Relaxed structures from a DFT study of SiHCl2 adsorbed on Si-terminated C54-TiSi2(111)

They can include metastable forms and reference structures, such as a clean host or a free molecule. Learned potentials proposed many of the starting structures, and made any amorphous part.

A slab (Cl2HSi49Ti24), relaxed in rev-vdW-DF2 with the first 30 atoms held:
76
Lattice="11.8869 0 0 -3.2621 11.4608 0 0 0 22.5" pbc="T T F"
Si 0.07 2.651 6
Si 6.014 2.651 6
Si 2.945 6.471 6
Si 8.889 6.471 6
Si -0.123 10.292 6
Si 5.82 10.292 6
Si 3.042 1.896 6.934
Si 8.986 1.896 6.934
Si -0.026 5.716 6.934
Si 5.917 5.716 6.934
Si 2.849 9.536 6.934
Si 8.792 9.536 6.934
Ti 5.072 0.384 7.256
Ti 11.016 0.384 7.256
Ti 2.004 4.204 7.256
Ti 7.947 4.204 7.256
Ti -1.065 8.024 7.256
Ti 4.879 8.024 7.256
Ti -0.968 3.448 8.19
Ti 4.975 3.448 8.19
Ti 1.907 7.269 8.19
Ti 7.85 7.269 8.19
Ti -1.162 11.089 8.19
Ti 4.782 11.089 8.19
Si 1.062 1.936 8.512
Si 7.005 1.936 8.512
Si 3.937 5.757 8.512
Si 9.88 5.757 8.512
Si 0.868 9.577 8.512
Si 6.812 9.577 8.512
Si 3.99 1.215 9.452
Si 9.942 1.21 9.455
Si 0.923 5.03 9.454
Si 6.872 5.029 9.462
Si -2.143 8.858 9.457
Si 3.785 8.871 9.45
Si 2.911 3.45 9.722
Si 8.865 3.451 9.727
Si -0.143 7.284 9.735
Si 5.757 7.286 9.749
Si 2.719 11.106 9.737
Si 8.673 11.096 9.728
Si -0.05 2.701 10.538
Si 5.891 2.698 10.539
Si 2.835 6.549 10.51
Si 8.811 6.544 10.507
Si -0.243 10.342 10.541
Si 5.691 10.329 10.523
Ti 1.99 1.186 11.12
Ti 7.935 1.188 11.13
Ti -1.085 5.001 11.128
Ti 4.854 4.995 11.107
Ti 1.798 8.83 11.148
Ti 7.749 8.825 11.146
Ti 4.903 0.462 11.894
Ti 10.896 0.471 11.877
Ti 1.843 4.265 11.884
Ti 7.816 4.253 11.892
Ti -1.215 8.114 11.883
Ti 4.709 8.117 12.007
Si 9.756 2.744 12.25
Si 3.799 2.762 12.252
Si 6.673 6.51 12.303
Si 0.698 6.574 12.268
Si -2.343 10.397 12.279
Si 3.585 10.424 12.278
Si 3.008 6.379 12.842
Si 0.198 2.619 12.905
Si 6.126 2.642 12.9
Si 9.034 6.428 12.863
Si -0.008 10.269 12.903
Si 5.918 10.383 12.864
H 4.658 8.207 14.039
Si 5.849 7.26 14.357
Cl 7.095 8.412 15.545
Cl 5.026 5.827 15.609

A slab (Cl2HSi49Ti24), relaxed in rev-vdW-DF2 with the first 30 atoms held:
76
Lattice="11.8869 0 0 -3.2621 11.4608 0 0 0 22.5" pbc="T T F"
Si 0.07 2.651 6
Si 6.014 2.651 6
Si 2.945 6.471 6
Si 8.889 6.471 6
Si -0.123 10.292 6
Si 5.82 10.292 6
Si 3.042 1.896 6.934
Si 8.986 1.896 6.934
Si -0.026 5.716 6.934
Si 5.917 5.716 6.934
Si 2.849 9.536 6.934
Si 8.792 9.536 6.934
Ti 5.072 0.384 7.256
Ti 11.016 0.384 7.256
Ti 2.004 4.204 7.256
Ti 7.947 4.204 7.256
Ti -1.065 8.024 7.256
Ti 4.879 8.024 7.256
Ti -0.968 3.448 8.19
Ti 4.975 3.448 8.19
Ti 1.907 7.269 8.19
Ti 7.85 7.269 8.19
Ti -1.162 11.089 8.19
Ti 4.782 11.089 8.19
Si 1.062 1.936 8.512
Si 7.005 1.936 8.512
Si 3.937 5.757 8.512
Si 9.88 5.757 8.512
Si 0.868 9.577 8.512
Si 6.812 9.577 8.512
Si 6.858 5.045 9.444
Si 3.989 1.205 9.457
Si 9.943 1.21 9.459
Si 0.931 5.034 9.455
Si -2.141 8.85 9.46
Si 3.799 8.853 9.458
Si 2.926 3.455 9.735
Si 8.853 3.453 9.73
Si -0.148 7.273 9.736
Si 5.794 7.282 9.734
Si 2.719 11.091 9.731
Si 8.674 11.095 9.739
Si -0.034 2.705 10.528
Si 5.89 2.71 10.536
Si 2.822 6.525 10.539
Si 8.77 6.514 10.534
Si -0.253 10.338 10.543
Si 5.702 10.33 10.54
Ti 1.995 1.188 11.146
Ti 7.928 1.169 11.097
Ti -1.065 5.002 11.118
Ti 4.861 5.007 11.127
Ti 1.796 8.827 11.127
Ti 7.742 8.819 11.135
Ti 10.876 0.449 11.901
Ti 4.925 0.451 11.901
Ti 1.862 4.274 11.894
Ti 7.808 4.257 11.942
Ti -1.207 8.089 11.899
Ti 4.726 8.095 11.899
Si 9.725 2.736 12.249
Si 6.671 6.578 12.24
Si 3.829 2.762 12.262
Si 0.737 6.57 12.274
Si -2.326 10.387 12.267
Si 3.613 10.397 12.258
Si 0.165 2.635 12.89
Si 6.165 2.59 12.893
Si 3.076 6.428 12.899
Si 9.009 6.433 12.89
Si 0.01 10.252 12.904
Si 5.939 10.278 12.902
Si 8.349 3.887 14.5
H 9.632 4.389 15.099
Cl 8.265 1.926 15.332
Cl 6.909 4.947 15.639

A slab (Cl2HSi49Ti24), relaxed in rev-vdW-DF2 with the first 30 atoms held:
76
Lattice="11.8869 0 0 -3.2621 11.4608 0 0 0 22.5" pbc="T T F"
Si 0.07 2.651 6
Si 6.014 2.651 6
Si 2.945 6.471 6
Si 8.889 6.471 6
Si -0.123 10.292 6
Si 5.82 10.292 6
Si 3.042 1.896 6.934
Si 8.986 1.896 6.934
Si -0.026 5.716 6.934
Si 5.917 5.716 6.934
Si 2.849 9.536 6.934
Si 8.792 9.536 6.934
Ti 5.072 0.384 7.256
Ti 11.016 0.384 7.256
Ti 2.004 4.204 7.256
Ti 7.947 4.204 7.256
Ti -1.065 8.024 7.256
Ti 4.879 8.024 7.256
Ti -0.968 3.448 8.19
Ti 4.975 3.448 8.19
Ti 1.907 7.269 8.19
Ti 7.85 7.269 8.19
Ti -1.162 11.089 8.19
Ti 4.782 11.089 8.19
Si 1.062 1.936 8.512
Si 7.005 1.936 8.512
Si 3.937 5.757 8.512
Si 9.88 5.757 8.512
Si 0.868 9.577 8.512
Si 6.812 9.577 8.512
Si 3.79 8.865 9.442
Si 3.993 1.212 9.458
Si 9.939 1.211 9.459
Si 0.921 5.025 9.457
Si 6.874 5.031 9.458
Si -2.138 8.853 9.455
Si 2.914 3.45 9.73
Si 8.867 3.456 9.738
Si -0.142 7.275 9.734
Si 5.784 7.274 9.731
Si 2.725 11.103 9.732
Si 8.671 11.093 9.736
Si -0.059 2.696 10.542
Si 5.897 2.691 10.539
Si 2.824 6.535 10.536
Si 8.786 6.523 10.526
Si -0.247 10.344 10.537
Si 5.698 10.34 10.539
Ti 1.989 1.184 11.127
Ti 7.934 1.182 11.128
Ti -1.073 5.006 11.143
Ti 4.859 4.988 11.095
Ti 1.793 8.83 11.129
Ti 7.751 8.82 11.117
Ti 4.928 0.45 11.901
Ti 10.868 0.445 11.898
Ti 1.856 4.265 11.9
Ti 7.808 4.272 11.902
Ti -1.205 8.093 11.893
Ti 4.742 8.073 11.946
Si 3.624 10.398 12.236
Si 9.752 2.745 12.266
Si 3.81 2.751 12.255
Si 0.761 6.578 12.259
Si 6.653 6.554 12.258
Si -2.336 10.389 12.275
Si 0.202 2.605 12.903
Si 6.138 2.632 12.9
Si 3.1 6.386 12.887
Si 8.983 6.461 12.887
Si 5.975 10.22 12.902
Si 0.003 10.254 12.896
Si 5.174 7.689 14.516
Cl 5.112 5.734 15.353
H 4.166 8.402 15.363
Cl 6.974 8.469 15.374

A slab (Cl2HSi49Ti24), relaxed in rev-vdW-DF2 with the first 30 atoms held:
76
Lattice="11.8869 0 0 -3.2621 11.4608 0 0 0 22.5" pbc="T T F"
Si 0.07 2.651 6
Si 6.014 2.651 6
Si 2.945 6.471 6
Si 8.889 6.471 6
Si -0.123 10.292 6
Si 5.82 10.292 6
Si 3.042 1.896 6.934
Si 8.986 1.896 6.934
Si -0.026 5.716 6.934
Si 5.917 5.716 6.934
Si 2.849 9.536 6.934
Si 8.792 9.536 6.934
Ti 5.072 0.384 7.256
Ti 11.016 0.384 7.256
Ti 2.004 4.204 7.256
Ti 7.947 4.204 7.256
Ti -1.065 8.024 7.256
Ti 4.879 8.024 7.256
Ti -0.968 3.448 8.19
Ti 4.975 3.448 8.19
Ti 1.907 7.269 8.19
Ti 7.85 7.269 8.19
Ti -1.162 11.089 8.19
Ti 4.782 11.089 8.19
Si 1.062 1.936 8.512
Si 7.005 1.936 8.512
Si 3.937 5.757 8.512
Si 9.88 5.757 8.512
Si 0.868 9.577 8.512
Si 6.812 9.577 8.512
Si 6.858 5.045 9.442
Si 3.99 1.205 9.457
Si 9.942 1.211 9.459
Si 0.931 5.033 9.455
Si -2.141 8.851 9.459
Si 3.799 8.852 9.458
Si 2.926 3.455 9.734
Si 8.852 3.454 9.732
Si -0.147 7.273 9.736
Si 5.793 7.283 9.731
Si 2.72 11.091 9.73
Si 8.673 11.097 9.739
Si -0.033 2.703 10.526
Si 5.892 2.715 10.536
Si 2.822 6.524 10.537
Si 8.767 6.519 10.539
Si -0.253 10.336 10.542
Si 5.703 10.332 10.539
Ti 1.995 1.186 11.143
Ti 7.928 1.169 11.095
Ti -1.067 5 11.118
Ti 4.862 5.009 11.129
Ti 1.796 8.825 11.127
Ti 7.74 8.822 11.128
Ti 4.925 0.444 11.901
Ti 10.876 0.451 11.902
Ti 1.864 4.273 11.893
Ti 7.809 4.253 11.946
Ti -1.212 8.086 11.898
Ti 4.734 8.09 11.9
Si 6.692 6.578 12.236
Si 9.723 2.735 12.257
Si 3.83 2.757 12.258
Si 0.733 6.568 12.275
Si -2.328 10.385 12.266
Si 3.617 10.392 12.255
Si 0.164 2.641 12.888
Si 6.168 2.565 12.888
Si 3.071 6.434 12.896
Si 9.041 6.401 12.902
Si 0.008 10.246 12.903
Si 5.944 10.273 12.901
Si 8.236 3.871 14.516
Cl 8.182 1.916 15.353
H 7.224 4.585 15.36
Cl 10.031 4.66 15.378

A slab (Cl2HSi49Ti24), relaxed in rev-vdW-DF2 with the first 30 atoms held:
76
Lattice="11.8869 0 0 -3.2621 11.4608 0 0 0 22.5" pbc="T T F"
Si 0.07 2.651 6
Si 6.014 2.651 6
Si 2.945 6.471 6
Si 8.889 6.471 6
Si -0.123 10.292 6
Si 5.82 10.292 6
Si 3.042 1.896 6.934
Si 8.986 1.896 6.934
Si -0.026 5.716 6.934
Si 5.917 5.716 6.934
Si 2.849 9.536 6.934
Si 8.792 9.536 6.934
Ti 5.072 0.384 7.256
Ti 11.016 0.384 7.256
Ti 2.004 4.204 7.256
Ti 7.947 4.204 7.256
Ti -1.065 8.024 7.256
Ti 4.879 8.024 7.256
Ti -0.968 3.448 8.19
Ti 4.975 3.448 8.19
Ti 1.907 7.269 8.19
Ti 7.85 7.269 8.19
Ti -1.162 11.089 8.19
Ti 4.782 11.089 8.19
Si 1.062 1.936 8.512
Si 7.005 1.936 8.512
Si 3.937 5.757 8.512
Si 9.88 5.757 8.512
Si 0.868 9.577 8.512
Si 6.812 9.577 8.512
Si 3.983 1.226 9.445
Si 9.934 1.212 9.466
Si 0.923 5.035 9.455
Si 6.873 5.029 9.46
Si -2.147 8.852 9.458
Si 3.805 8.851 9.467
Si 2.916 3.463 9.736
Si 8.866 3.458 9.739
Si -0.154 7.275 9.729
Si 5.798 7.272 9.733
Si 2.695 11.101 9.737
Si 8.675 11.101 9.734
Si -0.045 2.706 10.541
Si 5.886 2.691 10.525
Si 2.827 6.523 10.54
Si 8.768 6.526 10.54
Si 5.721 10.344 10.482
Si -0.241 10.351 10.532
Ti 1.998 1.189 11.129
Ti -1.076 5.01 11.128
Ti 4.865 5.001 11.129
Ti 1.796 8.826 11.11
Ti 7.734 8.828 11.141
Ti 7.926 1.157 11.187
Ti 4.895 0.466 11.909
Ti 10.888 0.476 11.885
Ti 1.847 4.283 11.897
Ti 7.812 4.279 11.896
Ti -1.219 8.094 11.894
Ti 4.737 8.098 11.891
Si 3.792 2.768 12.277
Si 9.743 2.755 12.267
Si 0.739 6.588 12.258
Si 6.675 6.567 12.252
Si -2.341 10.399 12.267
Si 3.515 10.331 12.531
Si 5.913 10.305 12.813
Si 0.199 2.627 12.903
Si 6.121 2.652 12.874
Si 9.009 6.437 12.903
Si 3.069 6.457 12.902
Si -0.014 10.237 12.887
Si 2.932 10.349 14.838
H 1.988 9.239 15.166
Cl 5.316 0.623 15.617
Cl 4.628 10.032 16.016
